Relaxed structures: ZrSeN2S

In ZrSeN2S, every Zr atom was replaced by Ti or Hf. Each began in the structure of ZrSeN2S, and the atoms and the lattice relaxed within its symmetry.

TiSeN2S (I-4m2), held on the lattice of ZrSeN2S, relaxed in PBEsol (GPAW):
{"group": "I-4m2", "cell": {"a": 3.629, "c": 11.818}, "sites": [["N", "4e", 0, 0, 0.3229], ["S", "2a", 0, 0, 0], ["Se", "2b", 0, 0, 0.5], ["Ti", "2c", 0, 0.5, 0.25]]}
